Relaxed point defects in BaReF6 (R-3m)

Each is one defect in a periodic cell, named by the atoms that it adds and removes. Nearby atoms may have rearranged, and its site needn't be the most stable one. Unless it was free, the lattice is the bulk crystal's, which may come from another functional.

One interstitial He atom (Ba8F48HeRe8, net moment 24 μB), relaxed in r2SCAN with the lattice free:
65
Lattice="7.4135 -4.2465 -4.9109 -7.4615 -4.3155 -4.9251 0.0349 8.5493 -4.9065" pbc="T T T"
F 0.314 -1.489 -12.322
F -1.492 0.434 -12.303
F 1.093 1.041 -12.327
Re -0.012 0.003 -11.091
F 0.285 -5.775 -9.873
F -1.495 -3.829 -9.859
F 1.071 -3.227 -9.854
Ba -3.631 -2.061 -9.906
F 1.455 -0.433 -9.864
F -3.383 0.655 -9.856
F -0.35 1.487 -9.857
F -5.178 2.587 -9.858
Ba 3.673 -2.119 -9.84
F -1.123 -1.04 -9.848
F 4.04 0.664 -9.834
F 2.249 2.607 -9.827
F -2.59 3.167 -9.845
F 4.839 3.19 -9.84
Re -0.034 -4.29 -8.629
Re -3.724 2.146 -8.616
Re 3.719 2.157 -8.608
Ba 3.651 -6.4 -7.372
F -1.142 -5.354 -7.411
F 1.421 -4.734 -7.391
F 4.002 -3.604 -7.387
F -0.363 -2.802 -7.397
F 2.232 -1.65 -7.389
F -2.59 -1.094 -7.357
F 4.825 -1.082 -7.393
Ba -0.019 -0.006 -7.404
F -4.856 1.117 -7.392
F 2.609 1.135 -7.358
F -2.269 1.69 -7.385
F 5.195 1.716 -7.389
F 0.324 2.752 -7.404
F -4.063 3.629 -7.383
F 3.41 3.657 -7.377
F -1.454 4.7 -7.366
F 1.145 5.242 -7.396
F -5.169 -1.597 -7.309
F -3.264 -3.646 -7.248
Re 3.695 -2.107 -6.161
Re 0.013 4.232 -6.156
Re -3.712 -2.119 -6.108
F 0.901 0.964 -5.04
Ba -0.047 -4.289 -4.938
F -4.861 -3.175 -4.92
F 2.561 -3.127 -4.924
F 5.151 -2.57 -4.929
F 0.217 -1.552 -4.949
F -4.121 -0.636 -4.892
F 3.391 -0.605 -4.939
F -1.595 0.404 -4.929
F -1.123 3.219 -4.917
F 1.485 3.762 -4.936
F -0.294 5.73 -4.921
F -2.286 -2.593 -4.85
Re -0.13 -0.064 -3.722
He 2.406 0.836 -3.504
Ba 3.694 -2.101 -2.477
F -1.24 -1.062 -2.453
F 1.278 -0.613 -2.451
F -0.365 1.451 -2.494
Ba 0.02 4.264 -2.478
Ba -0.021 -0.007 -0.03
